Relaxed structures from a DFT study of the fcc Rh(111) / Mo-terminated A15 Mo3Al(001) junction

They can include metastable forms and reference structures, such as a clean host or a free molecule. Learned potentials proposed many of the starting structures, and made any amorphous part.

The stack (16 Al, 48 Mo and 72 Rh atoms), relaxed in r2SCAN under constraints:
136
Lattice="9.791 0 0 0.1863 9.7874 0 0 0 33" pbc="T T F"
Rh 8.241 0.4 6.5
Rh 1.073 1.053 6.5
Rh 3.696 1.705 6.5
Rh 6.32 2.357 6.5
Rh 8.943 3.01 6.5
Rh 1.775 3.662 6.5
Rh 4.399 4.315 6.5
Rh 7.022 4.967 6.5
Rh 9.645 5.62 6.5
Rh 2.478 6.272 6.5
Rh 5.101 6.925 6.5
Rh 7.725 7.577 6.5
Rh 0.557 8.23 6.5
Rh 3.18 8.882 6.5
Rh 5.804 9.535 6.5
Rh 4.11 0.19 8.682
Rh 6.733 0.842 8.682
Rh 9.356 1.494 8.682
Rh 2.189 2.147 8.682
Rh 4.812 2.799 8.682
Rh 7.435 3.452 8.682
Rh 0.268 4.104 8.682
Rh 2.891 4.757 8.682
Rh 5.514 5.409 8.682
Rh 8.138 6.062 8.682
Rh 0.97 6.714 8.682
Rh 3.594 7.367 8.682
Rh 6.217 8.019 8.682
Rh 8.84 8.672 8.682
Rh 1.673 9.324 8.682
Rh 5.21 1.269 10.822
Rh 7.84 1.945 10.842
Rh 0.681 2.597 10.82
Rh 3.294 3.239 10.836
Rh 5.913 3.886 10.828
Rh 8.547 4.553 10.814
Rh 1.384 5.218 10.844
Rh 6.628 6.489 10.831
Rh 9.27 7.183 10.792
Rh 4.697 8.456 10.833
Rh 7.364 9.12 10.818
Rh 9.962 9.763 10.826
Rh 2.607 0.614 10.861
Rh 3.989 5.861 10.855
Rh 2.102 7.809 10.885
Rh 8.959 3.06 12.95
Rh 9.577 5.694 12.918
Rh 5.881 9.49 12.912
Rh 1.109 1.103 12.961
Rh 6.318 2.353 12.959
Rh 1.791 3.698 13.013
Rh 4.403 4.33 12.994
Rh 5.159 6.92 13.02
Rh 7.743 7.609 12.958
Rh 0.541 8.266 13.017
Rh 8.22 0.46 13.107
Rh 3.689 1.716 13.067
Rh 7.058 4.955 13.066
Rh 2.502 6.26 13.23
Rh 3.203 8.925 13.228
Rh 0.069 0.173 15.117
Rh 4.948 0.427 15.14
Rh 0.683 5.007 15.122
Rh 5.536 5.252 15.131
Rh 1.655 2.337 15.273
Rh 4.061 3.06 15.335
Rh 9.02 7.309 15.268
Rh 4.093 7.435 15.347
Rh 1.66 7.775 15.348
Rh 6.528 7.891 15.289
Rh 6.52 2.614 15.446
Rh 8.994 2.817 15.462
Mo 2.673 0.177 16.114
Mo 7.569 0.288 16.075
Mo 7.859 5.12 16.083
Mo 2.952 5.22 16.11
Mo 0.332 1.459 17.54
Al 2.828 2.708 17.493
Mo 0.438 3.921 17.548
Mo 5.334 3.971 17.548
Mo 0.473 6.362 17.523
Mo 5.382 6.41 17.544
Al 7.803 7.606 17.462
Mo 0.438 8.81 17.545
Mo 5.344 8.861 17.526
Mo 5.231 1.515 17.551
Al 7.731 2.71 17.599
Al 2.906 7.602 17.566
Mo 2.751 0.263 18.685
Mo 7.642 0.253 18.679
Mo 2.896 5.159 18.683
Mo 7.801 5.172 18.675
Al 0.317 0.261 19.999
Al 5.213 0.269 19.998
Mo 1.607 2.707 19.975
Mo 4.045 2.722 19.975
Mo 6.495 2.715 19.996
Mo 8.949 2.713 19.997
Al 0.435 5.16 19.998
Al 5.332 5.168 20
Mo 1.689 7.605 19.988
Mo 4.141 7.61 19.988
Mo 6.593 7.612 19.965
Mo 9.029 7.603 19.965
Mo 2.77 0.264 21.237
Mo 7.667 0.266 21.232
Mo 2.877 5.163 21.238
Mo 7.771 5.161 21.234
Mo 0.356 1.489 22.466
Mo 5.251 1.489 22.466
Al 2.824 2.714 22.466
Al 7.719 2.714 22.466
Mo 0.396 3.938 22.466
Mo 5.291 3.938 22.466
Mo 0.449 6.383 22.466
Mo 5.345 6.383 22.466
Al 2.917 7.607 22.466
Al 7.812 7.607 22.466
Mo 0.489 8.832 22.466
Mo 5.385 8.832 22.466
Mo 2.777 0.267 23.71
Mo 7.673 0.267 23.71
Mo 2.87 5.16 23.71
Mo 7.766 5.16 23.71
Al 0.329 0.267 24.954
Al 5.225 0.267 24.954
Mo 1.601 2.71 24.954
Mo 4.046 2.717 24.954
Mo 6.497 2.71 24.954
Mo 8.942 2.717 24.954
Al 0.423 5.16 24.954
Al 5.318 5.16 24.954
Mo 1.694 7.604 24.954
Mo 4.139 7.611 24.954
Mo 6.59 7.604 24.954
Mo 9.035 7.611 24.954

The stack (16 Al, 48 Mo and 71 Rh atoms), relaxed in r2SCAN under constraints:
135
Lattice="9.791 0 0 0.1863 9.7874 0 0 0 33" pbc="T T F"
Rh 8.241 0.4 6.5
Rh 1.073 1.053 6.5
Rh 3.696 1.705 6.5
Rh 6.32 2.357 6.5
Rh 8.943 3.01 6.5
Rh 1.775 3.662 6.5
Rh 4.399 4.315 6.5
Rh 7.022 4.967 6.5
Rh 9.645 5.62 6.5
Rh 2.478 6.272 6.5
Rh 5.101 6.925 6.5
Rh 7.725 7.577 6.5
Rh 0.557 8.23 6.5
Rh 3.18 8.882 6.5
Rh 5.804 9.535 6.5
Rh 4.11 0.19 8.682
Rh 6.733 0.842 8.682
Rh 9.356 1.494 8.682
Rh 2.189 2.147 8.682
Rh 4.812 2.799 8.682
Rh 7.435 3.452 8.682
Rh 0.268 4.104 8.682
Rh 2.891 4.757 8.682
Rh 5.514 5.409 8.682
Rh 8.138 6.062 8.682
Rh 0.97 6.714 8.682
Rh 3.594 7.367 8.682
Rh 6.217 8.019 8.682
Rh 8.84 8.672 8.682
Rh 1.673 9.324 8.682
Rh 2.611 0.645 10.814
Rh 5.228 1.286 10.844
Rh 7.849 1.924 10.824
Rh 0.679 2.599 10.827
Rh 3.306 3.249 10.84
Rh 5.938 3.897 10.827
Rh 8.569 4.552 10.82
Rh 1.382 5.203 10.847
Rh 4.014 5.845 10.843
Rh 6.636 6.501 10.834
Rh 9.254 7.151 10.832
Rh 2.07 7.806 10.829
Rh 4.708 8.466 10.821
Rh 7.311 9.101 10.834
Rh 9.951 9.767 10.819
Rh 8.251 0.359 12.992
Rh 1.076 1.047 13.001
Rh 3.756 1.757 13.015
Rh 6.312 2.365 13.017
Rh 8.957 2.998 13.017
Rh 4.452 4.367 13.015
Rh 9.67 5.647 13.044
Rh 5.096 6.96 13.047
Rh 0.532 8.249 13.033
Rh 3.168 8.931 12.973
Rh 5.796 9.577 13.038
Rh 1.796 3.707 13.102
Rh 7.072 4.983 13.059
Rh 2.528 6.31 13.101
Rh 7.76 7.579 13.076
Rh 2.606 0.802 15.109
Rh 7.789 1.827 15.094
Mo 0.671 2.464 15.114
Mo 6.563 6.503 15.141
Rh 3.313 3.37 15.219
Rh 6.002 3.855 15.2
Rh 8.682 4.427 15.229
Mo 1.384 5.321 15.225
Rh 2.062 7.893 15.191
Rh 4.611 8.513 15.155
Rh 7.236 9.021 15.229
Rh 9.729 0.047 15.314
Rh 9.274 7.044 15.388
Rh 4.132 5.868 15.471
Mo 5.182 1.255 15.902
Al 0.525 8.524 17.315
Mo 7.614 2.58 17.446
Al 5.114 3.711 17.377
Al 0.264 3.791 17.385
Al 5.456 8.589 17.37
Mo 7.69 0.127 17.459
Mo 2.693 2.384 17.472
Mo 2.729 4.856 17.539
Mo 7.606 5.023 17.495
Mo 2.948 7.282 17.469
Mo 7.807 7.426 17.509
Mo 2.993 9.728 17.455
Mo 0.295 1.271 18.431
Mo 5.2 1.254 18.514
Mo 0.395 6.156 18.531
Mo 5.266 6.159 18.507
Mo 8.888 3.713 19.844
Mo 1.662 8.598 19.827
Mo 9.02 8.62 19.838
Al 2.733 1.242 19.886
Al 7.643 1.28 19.884
Mo 1.539 3.689 19.875
Mo 3.994 3.683 19.862
Mo 6.431 3.711 19.856
Al 2.832 6.15 19.916
Al 7.725 6.17 19.913
Mo 4.126 8.601 19.852
Mo 6.565 8.627 19.864
Mo 0.291 1.259 21.059
Mo 5.185 1.26 21.097
Mo 0.381 6.156 21.079
Mo 5.28 6.154 21.077
Mo 2.71 0.038 22.335
Mo 7.605 0.038 22.335
Mo 2.763 2.482 22.335
Mo 7.658 2.482 22.335
Al 0.335 3.707 22.335
Al 5.231 3.707 22.335
Mo 2.803 4.932 22.335
Mo 7.698 4.932 22.335
Mo 2.856 7.376 22.335
Mo 7.752 7.376 22.335
Al 0.428 8.601 22.335
Al 5.324 8.601 22.335
Mo 0.289 1.26 23.579
Mo 5.184 1.26 23.579
Mo 0.382 6.154 23.579
Mo 5.277 6.154 23.579
Al 2.736 1.26 24.823
Al 7.632 1.26 24.823
Mo 1.558 3.71 24.823
Mo 4.008 3.704 24.823
Mo 6.453 3.71 24.823
Mo 8.903 3.704 24.823
Al 2.829 6.154 24.823
Al 7.725 6.154 24.823
Mo 1.651 8.604 24.823
Mo 4.101 8.597 24.823
Mo 6.546 8.604 24.823
Mo 8.997 8.597 24.823

The stack (16 Al, 48 Mo and 71 Rh atoms), relaxed in r2SCAN under constraints:
135
Lattice="9.791 0 0 0.1863 9.7874 0 0 0 33" pbc="T T F"
Rh 8.241 0.4 6.5
Rh 1.073 1.053 6.5
Rh 3.696 1.705 6.5
Rh 6.32 2.357 6.5
Rh 8.943 3.01 6.5
Rh 1.775 3.662 6.5
Rh 4.399 4.315 6.5
Rh 7.022 4.967 6.5
Rh 9.645 5.62 6.5
Rh 2.478 6.272 6.5
Rh 5.101 6.925 6.5
Rh 7.725 7.577 6.5
Rh 0.557 8.23 6.5
Rh 3.18 8.882 6.5
Rh 5.804 9.535 6.5
Rh 4.11 0.19 8.682
Rh 6.733 0.842 8.682
Rh 9.356 1.494 8.682
Rh 2.189 2.147 8.682
Rh 4.812 2.799 8.682
Rh 7.435 3.452 8.682
Rh 0.268 4.104 8.682
Rh 2.891 4.757 8.682
Rh 5.514 5.409 8.682
Rh 8.138 6.062 8.682
Rh 0.97 6.714 8.682
Rh 3.594 7.367 8.682
Rh 6.217 8.019 8.682
Rh 8.84 8.672 8.682
Rh 1.673 9.324 8.682
Rh 5.224 1.284 10.835
Rh 7.839 1.928 10.839
Rh 0.67 2.569 10.845
Rh 3.3 3.245 10.846
Rh 5.937 3.903 10.807
Rh 8.558 4.532 10.839
Rh 1.386 5.2 10.822
Rh 4.014 5.86 10.823
Rh 6.637 6.51 10.834
Rh 9.255 7.155 10.83
Rh 2.094 7.828 10.814
Rh 4.709 8.46 10.81
Rh 7.325 9.121 10.847
Rh 9.954 9.749 10.81
Rh 2.593 0.636 10.856
Rh 8.934 3.026 13.019
Rh 4.412 4.371 13.032
Rh 7.063 4.993 13.011
Rh 9.625 5.616 13.026
Rh 2.503 6.287 13.014
Rh 5.141 7 12.995
Rh 7.772 7.568 13.048
Rh 0.608 8.224 12.979
Rh 3.24 8.899 13.037
Rh 8.263 0.405 13.057
Rh 1.081 1.086 13.107
Rh 3.713 1.734 13.059
Rh 6.32 2.352 13.074
Rh 1.827 3.651 13.125
Rh 5.815 9.588 13.095
Rh 5.597 5.533 15.099
Rh 0.985 6.565 15.122
Mo 6.834 0.854 15.189
Rh 4.719 2.938 15.243
Rh 7.382 3.51 15.201
Rh 0.279 4.001 15.226
Mo 2.93 4.91 15.153
Rh 6.326 8.122 15.233
Rh 8.961 8.641 15.165
Rh 1.714 9.261 15.189
Mo 2.22 2.041 15.255
Rh 3.655 7.327 15.296
Rh 4.113 0.316 15.384
Rh 9.272 1.496 15.434
Mo 8.196 6.106 15.899
Al 3.243 8.623 17.313
Al 3.319 3.571 17.406
Al 8.259 3.649 17.384
Al 8.101 8.555 17.377
Mo 0.627 0.077 17.478
Mo 5.767 2.336 17.511
Mo 0.852 2.503 17.544
Mo 5.756 4.777 17.459
Mo 0.889 4.977 17.485
Mo 5.682 7.23 17.468
Mo 0.777 7.422 17.47
Mo 5.751 9.718 17.522
Mo 3.289 6.092 18.446
Mo 3.184 1.201 18.541
Mo 8.101 1.199 18.514
Mo 8.173 6.105 18.524
Mo 4.538 8.527 19.846
Mo 2.106 8.55 19.836
Al 0.748 1.21 19.924
Al 5.646 1.189 19.926
Mo 4.484 3.647 19.859
Mo 6.941 3.648 19.868
Mo 2.041 3.669 19.887
Mo 9.378 3.677 19.87
Al 0.848 6.117 19.898
Al 5.73 6.08 19.895
Mo 6.993 8.52 19.874
Mo 9.432 8.546 19.862
Mo 3.2 1.203 21.089
Mo 8.093 1.206 21.087
Mo 3.29 6.1 21.07
Mo 8.188 6.099 21.106
Mo 0.778 2.427 22.345
Mo 5.673 2.427 22.345
Al 3.245 3.652 22.345
Al 8.141 3.652 22.345
Mo 0.818 4.877 22.345
Mo 5.713 4.877 22.345
Mo 0.871 7.321 22.345
Mo 5.766 7.321 22.345
Al 3.339 8.546 22.345
Al 8.234 8.546 22.345
Mo 0.911 9.771 22.345
Mo 5.806 9.771 22.345
Mo 3.199 1.205 23.589
Mo 8.094 1.205 23.589
Mo 3.292 6.099 23.589
Mo 8.187 6.099 23.589
Al 0.751 1.205 24.833
Al 5.647 1.205 24.833
Mo 2.023 3.649 24.833
Mo 6.918 3.649 24.833
Mo 4.468 3.655 24.833
Mo 9.364 3.655 24.833
Al 0.844 6.099 24.833
Al 5.74 6.099 24.833
Mo 2.116 8.543 24.833
Mo 4.561 8.549 24.833
Mo 7.011 8.543 24.833
Mo 9.457 8.549 24.833

The stack (16 Al, 48 Mo and 71 Rh atoms), relaxed in r2SCAN under constraints:
135
Lattice="9.791 0 0 0.1863 9.7874 0 0 0 33" pbc="T T F"
Rh 8.241 0.4 6.5
Rh 1.073 1.053 6.5
Rh 3.696 1.705 6.5
Rh 6.32 2.357 6.5
Rh 8.943 3.01 6.5
Rh 1.775 3.662 6.5
Rh 4.399 4.315 6.5
Rh 7.022 4.967 6.5
Rh 9.645 5.62 6.5
Rh 2.478 6.272 6.5
Rh 5.101 6.925 6.5
Rh 7.725 7.577 6.5
Rh 0.557 8.23 6.5
Rh 3.18 8.882 6.5
Rh 5.804 9.535 6.5
Rh 4.11 0.19 8.682
Rh 6.733 0.842 8.682
Rh 9.356 1.494 8.682
Rh 2.189 2.147 8.682
Rh 4.812 2.799 8.682
Rh 7.435 3.452 8.682
Rh 0.268 4.104 8.682
Rh 2.891 4.757 8.682
Rh 5.514 5.409 8.682
Rh 8.138 6.062 8.682
Rh 0.97 6.714 8.682
Rh 3.594 7.367 8.682
Rh 6.217 8.019 8.682
Rh 8.84 8.672 8.682
Rh 1.673 9.324 8.682
Rh 2.584 0.62 10.825
Rh 5.239 1.286 10.814
Rh 7.853 1.948 10.824
Rh 0.679 2.576 10.825
Rh 3.306 3.24 10.822
Rh 5.948 3.907 10.841
Rh 8.543 4.559 10.842
Rh 1.403 5.206 10.813
Rh 4.004 5.846 10.826
Rh 6.637 6.489 10.848
Rh 9.257 7.163 10.843
Rh 2.091 7.81 10.847
Rh 4.702 8.465 10.817
Rh 7.321 9.117 10.825
Rh 9.947 9.772 10.824
Rh 8.236 0.4 12.984
Rh 1.067 1.092 13.02
Rh 3.719 1.613 12.987
Rh 6.281 2.394 13.022
Rh 1.756 3.65 12.993
Rh 4.435 4.317 13.043
Rh 5.156 6.97 13.043
Rh 5.802 9.554 13.027
Rh 9.01 3.061 13.079
Rh 7.042 5.011 13.072
Rh 9.696 5.658 13.062
Rh 2.49 6.32 13.051
Rh 7.73 7.599 13.098
Rh 0.602 8.286 13.057
Rh 3.22 8.836 13.054
Mo 7.827 2.026 14.998
Mo 3.224 3.057 14.97
Mo 4.013 5.847 15.086
Rh 9.655 0.039 15.177
Rh 2.517 0.533 15.21
Rh 1.548 5.066 15.158
Mo 9.301 7.2 15.156
Rh 7.315 9.203 15.222
Rh 5.18 1.348 15.278
Rh 8.576 4.653 15.254
Rh 4.724 8.404 15.328
Rh 5.848 3.851 15.381
Rh 6.599 6.53 15.422
Rh 1.962 7.705 15.478
Rh 0.712 2.593 16.05
Al 5.658 0.065 17.306
Al 0.799 0.108 17.353
Mo 3.227 3.874 17.438
Al 0.681 4.982 17.366
Al 5.632 5.106 17.407
Mo 8.12 1.255 17.466
Mo 3.212 1.426 17.473
Mo 8.023 3.674 17.496
Mo 8.122 6.176 17.546
Mo 3.179 6.309 17.509
Mo 8.266 8.57 17.501
Mo 3.366 8.747 17.498
Mo 5.631 2.563 18.459
Mo 0.834 7.445 18.493
Mo 5.727 7.48 18.534
Mo 0.748 2.551 18.606
Mo 4.394 0.121 19.846
Mo 6.823 0.107 19.833
Mo 1.928 0.135 19.855
Mo 9.287 0.106 19.854
Al 8.079 2.545 19.909
Al 3.21 2.572 19.898
Mo 1.995 5.004 19.86
Mo 4.459 5.013 19.869
Mo 6.895 4.991 19.871
Mo 9.355 4.985 19.871
Al 8.181 7.443 19.933
Al 3.282 7.467 19.913
Mo 0.749 2.556 21.121
Mo 5.641 2.559 21.068
Mo 0.841 7.452 21.082
Mo 5.73 7.454 21.085
Al 0.7 0.111 22.344
Al 5.596 0.111 22.344
Mo 3.168 1.336 22.344
Mo 8.064 1.336 22.344
Mo 3.221 3.78 22.344
Mo 8.117 3.78 22.344
Al 0.794 5.005 22.344
Al 5.689 5.005 22.344
Mo 3.261 6.23 22.344
Mo 8.157 6.23 22.344
Mo 3.315 8.674 22.344
Mo 8.21 8.674 22.344
Mo 0.747 2.558 23.588
Mo 5.643 2.558 23.588
Mo 0.84 7.452 23.588
Mo 5.736 7.452 23.588
Mo 1.923 0.115 24.832
Mo 4.373 0.108 24.832
Mo 6.819 0.115 24.832
Mo 9.269 0.108 24.832
Al 3.195 2.558 24.832
Al 8.09 2.558 24.832
Mo 2.016 5.008 24.832
Mo 4.467 5.002 24.832
Mo 6.912 5.008 24.832
Mo 9.362 5.002 24.832
Al 3.288 7.452 24.832
Al 8.183 7.452 24.832

The stack (16 Al, 48 Mo and 71 Rh atoms), relaxed in r2SCAN under constraints:
135
Lattice="9.791 0 0 0.1863 9.7874 0 0 0 33" pbc="T T F"
Rh 8.241 0.4 6.5
Rh 1.073 1.053 6.5
Rh 3.696 1.705 6.5
Rh 6.32 2.357 6.5
Rh 8.943 3.01 6.5
Rh 1.775 3.662 6.5
Rh 4.399 4.315 6.5
Rh 7.022 4.967 6.5
Rh 9.645 5.62 6.5
Rh 2.478 6.272 6.5
Rh 5.101 6.925 6.5
Rh 7.725 7.577 6.5
Rh 0.557 8.23 6.5
Rh 3.18 8.882 6.5
Rh 5.804 9.535 6.5
Rh 4.11 0.19 8.682
Rh 6.733 0.842 8.682
Rh 9.356 1.494 8.682
Rh 2.189 2.147 8.682
Rh 4.812 2.799 8.682
Rh 7.435 3.452 8.682
Rh 0.268 4.104 8.682
Rh 2.891 4.757 8.682
Rh 5.514 5.409 8.682
Rh 8.138 6.062 8.682
Rh 0.97 6.714 8.682
Rh 3.594 7.367 8.682
Rh 6.217 8.019 8.682
Rh 8.84 8.672 8.682
Rh 1.673 9.324 8.682
Rh 9.774 0.016 10.776
Rh 5.214 1.275 10.83
Rh 7.883 1.959 10.811
Rh 0.682 2.596 10.833
Rh 5.935 3.898 10.847
Rh 1.385 5.197 10.818
Rh 4.007 5.837 10.827
Rh 9.238 7.157 10.804
Rh 2.09 7.821 10.834
Rh 4.693 8.457 10.844
Rh 7.327 9.09 10.825
Rh 2.612 0.633 10.874
Rh 3.312 3.224 10.855
Rh 8.537 4.561 10.859
Rh 6.622 6.479 10.855
Rh 8.242 0.434 12.944
Rh 6.4 2.316 12.892
Rh 9.681 5.707 12.922
Rh 0.484 8.328 12.877
Rh 1.041 1.077 12.984
Rh 1.84 3.717 12.975
Rh 4.423 4.292 13.023
Rh 2.489 6.298 13.01
Rh 5.085 6.906 12.989
Rh 5.854 9.509 12.997
Rh 8.892 3.093 13.136
Rh 7.761 7.565 13.086
Rh 3.7 1.724 13.213
Rh 3.204 8.855 13.17
Rh 7.005 4.959 13.528
Rh 0.776 2.71 15.077
Rh 5.625 2.906 15.121
Rh 1.18 7.532 15.077
Rh 6.156 7.735 15.124
Rh 6.942 0.581 15.24
Rh 4.519 0.111 15.292
Rh 9.441 0.121 15.277
Rh 2.102 0.487 15.315
Rh 2.232 5.05 15.333
Rh 9.327 5.191 15.324
Rh 4.911 5.43 15.324
Mo 3.298 2.745 16.034
Mo 8.208 2.796 16.032
Mo 3.529 7.643 16.014
Mo 8.444 7.635 16.02
Al 8.207 0.32 17.427
Al 3.317 0.319 17.495
Mo 0.848 1.526 17.486
Mo 5.756 1.569 17.467
Mo 0.884 3.964 17.478
Mo 5.807 4.034 17.491
Al 3.403 5.218 17.45
Al 8.243 5.214 17.464
Mo 0.965 6.402 17.463
Mo 5.884 6.478 17.52
Mo 1.075 8.859 17.455
Mo 5.961 8.917 17.504
Mo 3.347 2.779 18.613
Mo 8.222 2.765 18.613
Mo 3.478 7.651 18.612
Mo 8.368 7.666 18.612
Mo 2.088 0.319 19.919
Mo 4.537 0.327 19.921
Mo 6.99 0.331 19.908
Mo 9.427 0.317 19.905
Al 0.901 2.764 19.932
Al 5.797 2.774 19.937
Mo 2.179 5.208 19.912
Mo 4.62 5.225 19.922
Mo 7.073 5.218 19.927
Mo 9.516 5.216 19.908
Al 1.015 7.658 19.922
Al 5.912 7.672 19.952
Mo 3.351 2.769 21.171
Mo 8.25 2.77 21.166
Mo 3.454 7.667 21.17
Mo 8.354 7.664 21.166
Al 3.312 0.324 22.4
Al 8.207 0.324 22.4
Mo 0.884 1.549 22.4
Mo 5.78 1.549 22.4
Mo 0.937 3.993 22.4
Mo 5.833 3.993 22.4
Al 3.405 5.218 22.4
Al 8.3 5.218 22.4
Mo 0.977 6.442 22.4
Mo 5.873 6.442 22.4
Mo 1.03 8.887 22.4
Mo 5.926 8.887 22.4
Mo 3.358 2.771 23.644
Mo 8.254 2.771 23.644
Mo 3.452 7.665 23.644
Mo 8.347 7.665 23.644
Mo 2.089 0.321 24.888
Mo 4.534 0.327 24.888
Mo 6.985 0.321 24.888
Mo 9.43 0.327 24.888
Al 0.911 2.771 24.888
Al 5.806 2.771 24.888
Mo 2.182 5.214 24.888
Mo 4.628 5.221 24.888
Mo 7.078 5.214 24.888
Mo 9.523 5.221 24.888
Al 1.004 7.665 24.888
Al 5.899 7.665 24.888

One of the parted halves (75 Rh atoms), relaxed in r2SCAN with the first 30 atoms held:
75
Lattice="9.791 0 0 0.1863 9.7874 0 0 0 33" pbc="T T F"
Rh 8.241 0.4 6.5
Rh 1.073 1.053 6.5
Rh 3.696 1.705 6.5
Rh 6.32 2.357 6.5
Rh 8.943 3.01 6.5
Rh 1.775 3.662 6.5
Rh 4.399 4.315 6.5
Rh 7.022 4.967 6.5
Rh 9.645 5.62 6.5
Rh 2.478 6.272 6.5
Rh 5.101 6.925 6.5
Rh 7.725 7.577 6.5
Rh 0.557 8.23 6.5
Rh 3.18 8.882 6.5
Rh 5.804 9.535 6.5
Rh 4.11 0.19 8.682
Rh 6.733 0.842 8.682
Rh 9.356 1.494 8.682
Rh 2.189 2.147 8.682
Rh 4.812 2.799 8.682
Rh 7.435 3.452 8.682
Rh 0.268 4.104 8.682
Rh 2.891 4.757 8.682
Rh 5.514 5.409 8.682
Rh 8.138 6.062 8.682
Rh 0.97 6.714 8.682
Rh 3.594 7.367 8.682
Rh 6.217 8.019 8.682
Rh 8.84 8.672 8.682
Rh 1.673 9.324 8.682
Rh 2.6 0.631 10.852
Rh 5.225 1.284 10.852
Rh 7.848 1.936 10.852
Rh 0.68 2.589 10.851
Rh 3.304 3.241 10.851
Rh 5.927 3.894 10.851
Rh 8.55 4.547 10.851
Rh 1.383 5.198 10.852
Rh 4.006 5.852 10.852
Rh 6.629 6.504 10.851
Rh 9.253 7.156 10.851
Rh 2.085 7.809 10.852
Rh 4.708 8.462 10.851
Rh 7.331 9.114 10.852
Rh 9.955 9.766 10.852
Rh 8.26 0.421 13.029
Rh 1.093 1.074 13.028
Rh 3.717 1.726 13.029
Rh 6.34 2.379 13.028
Rh 8.963 3.032 13.029
Rh 1.796 3.683 13.027
Rh 4.419 4.336 13.028
Rh 7.043 4.989 13.028
Rh 9.666 5.641 13.029
Rh 2.498 6.293 13.029
Rh 5.121 6.946 13.029
Rh 7.745 7.598 13.029
Rh 0.577 8.251 13.028
Rh 3.201 8.904 13.028
Rh 5.824 9.557 13.028
Rh 4.133 0.21 15.163
Rh 6.754 0.865 15.163
Rh 9.379 1.515 15.165
Rh 2.209 2.17 15.162
Rh 4.834 2.821 15.163
Rh 7.456 3.474 15.164
Rh 0.291 4.126 15.164
Rh 2.913 4.778 15.164
Rh 5.537 5.431 15.164
Rh 8.161 6.082 15.164
Rh 0.992 6.737 15.164
Rh 3.616 7.388 15.164
Rh 6.237 8.042 15.163
Rh 8.863 8.693 15.164
Rh 1.694 9.346 15.164

One of the parted halves (75 Rh atoms, net moment 15.9 μB), relaxed in r2SCAN with the first 30 atoms held:
75
Lattice="9.791 0 0 0.1863 9.7874 0 0 0 33" pbc="T T F"
Rh 8.241 0.4 6.5
Rh 1.073 1.053 6.5
Rh 3.696 1.705 6.5
Rh 6.32 2.357 6.5
Rh 8.943 3.01 6.5
Rh 1.775 3.662 6.5
Rh 4.399 4.315 6.5
Rh 7.022 4.967 6.5
Rh 9.645 5.62 6.5
Rh 2.478 6.272 6.5
Rh 5.101 6.925 6.5
Rh 7.725 7.577 6.5
Rh 0.557 8.23 6.5
Rh 3.18 8.882 6.5
Rh 5.804 9.535 6.5
Rh 4.11 0.19 8.682
Rh 6.733 0.842 8.682
Rh 9.356 1.494 8.682
Rh 2.189 2.147 8.682
Rh 4.812 2.799 8.682
Rh 7.435 3.452 8.682
Rh 0.268 4.104 8.682
Rh 2.891 4.757 8.682
Rh 5.514 5.409 8.682
Rh 8.138 6.062 8.682
Rh 0.97 6.714 8.682
Rh 3.594 7.367 8.682
Rh 6.217 8.019 8.682
Rh 8.84 8.672 8.682
Rh 1.673 9.324 8.682
Rh 2.601 0.63 10.852
Rh 5.225 1.283 10.852
Rh 7.848 1.935 10.852
Rh 0.68 2.588 10.852
Rh 3.304 3.24 10.852
Rh 5.927 3.893 10.853
Rh 8.55 4.545 10.852
Rh 1.383 5.198 10.852
Rh 4.006 5.85 10.852
Rh 6.629 6.503 10.852
Rh 9.253 7.155 10.852
Rh 2.085 7.808 10.852
Rh 4.708 8.46 10.852
Rh 7.332 9.113 10.852
Rh 9.955 9.765 10.852
Rh 8.26 0.419 13.028
Rh 1.093 1.072 13.028
Rh 3.716 1.724 13.028
Rh 6.34 2.377 13.028
Rh 8.963 3.029 13.028
Rh 1.795 3.682 13.028
Rh 4.419 4.334 13.027
Rh 7.042 4.987 13.028
Rh 9.666 5.639 13.028
Rh 2.498 6.292 13.028
Rh 5.121 6.945 13.028
Rh 7.745 7.597 13.028
Rh 0.577 8.249 13.028
Rh 3.201 8.902 13.028
Rh 5.824 9.554 13.027
Rh 4.132 0.211 15.166
Rh 6.754 0.864 15.166
Rh 9.378 1.515 15.166
Rh 2.21 2.169 15.165
Rh 4.834 2.821 15.166
Rh 7.457 3.473 15.166
Rh 0.29 4.126 15.166
Rh 2.913 4.778 15.166
Rh 5.536 5.431 15.166
Rh 8.16 6.083 15.166
Rh 0.992 6.736 15.166
Rh 3.616 7.388 15.166
Rh 6.238 8.041 15.166
Rh 8.862 8.693 15.166
Rh 1.694 9.346 15.166

One of the parted halves (16 Al and 48 Mo atoms), relaxed in r2SCAN with the first 28 atoms held:
64
Lattice="9.791 0 0 0.1863 9.7874 0 0 0 33" pbc="T T F"
Mo 0.778 2.427 22.345
Mo 5.673 2.427 22.345
Al 3.245 3.652 22.345
Al 8.141 3.652 22.345
Mo 0.818 4.877 22.345
Mo 5.713 4.877 22.345
Mo 0.871 7.321 22.345
Mo 5.766 7.321 22.345
Al 3.339 8.546 22.345
Al 8.234 8.546 22.345
Mo 0.911 9.771 22.345
Mo 5.806 9.771 22.345
Mo 3.199 1.205 23.589
Mo 8.094 1.205 23.589
Mo 3.292 6.099 23.589
Mo 8.187 6.099 23.589
Al 0.751 1.205 24.833
Al 5.647 1.205 24.833
Mo 2.023 3.649 24.833
Mo 6.918 3.649 24.833
Mo 4.468 3.655 24.833
Mo 9.364 3.655 24.833
Al 0.844 6.099 24.833
Al 5.74 6.099 24.833
Mo 2.116 8.543 24.833
Mo 4.561 8.549 24.833
Mo 7.011 8.543 24.833
Mo 9.457 8.549 24.833
Mo 3.18 1.207 16.303
Mo 8.112 1.205 16.303
Mo 3.31 6.1 16.303
Mo 8.168 6.1 16.303
Al 3.245 3.653 17.256
Al 8.141 3.652 17.256
Al 3.338 8.547 17.257
Al 8.234 8.546 17.257
Mo 0.789 2.425 17.441
Mo 5.683 2.424 17.442
Mo 0.806 4.881 17.443
Mo 5.703 4.88 17.441
Mo 0.882 7.319 17.443
Mo 5.776 7.319 17.441
Mo 0.9 9.774 17.441
Mo 5.796 9.774 17.442
Mo 3.199 1.206 18.623
Mo 8.094 1.205 18.623
Mo 3.292 6.099 18.623
Mo 8.187 6.099 18.623
Mo 2.028 3.65 19.841
Mo 4.463 3.655 19.841
Mo 6.923 3.65 19.841
Mo 9.359 3.654 19.841
Mo 2.121 8.544 19.841
Mo 4.556 8.548 19.841
Mo 7.016 8.544 19.841
Mo 9.452 8.548 19.841
Al 0.751 1.205 19.885
Al 5.647 1.206 19.885
Al 0.844 6.099 19.885
Al 5.74 6.099 19.885
Mo 3.199 1.205 21.15
Mo 8.094 1.205 21.15
Mo 3.291 6.099 21.15
Mo 8.188 6.099 21.15
